Relaxed crystal structures

CrRuB8 (P21212), relaxed in r2SCAN:
{"group": "P2_12_12", "cell": {"a": 4.749, "b": 5.476, "c": 6.001}, "sites": [["Cr", "2a", 0, 0, 0.8766], ["Ru", "2a", 0, 0, 0.3758], ["B", "4c", 0.161, 0.6332, 0.8805], ["B", "4c", 0.2236, 0.3163, 0.8809], ["B", "4c", 0.1647, 0.6277, 0.3674], ["B", "4c", 0.2375, 0.3228, 0.367]]}
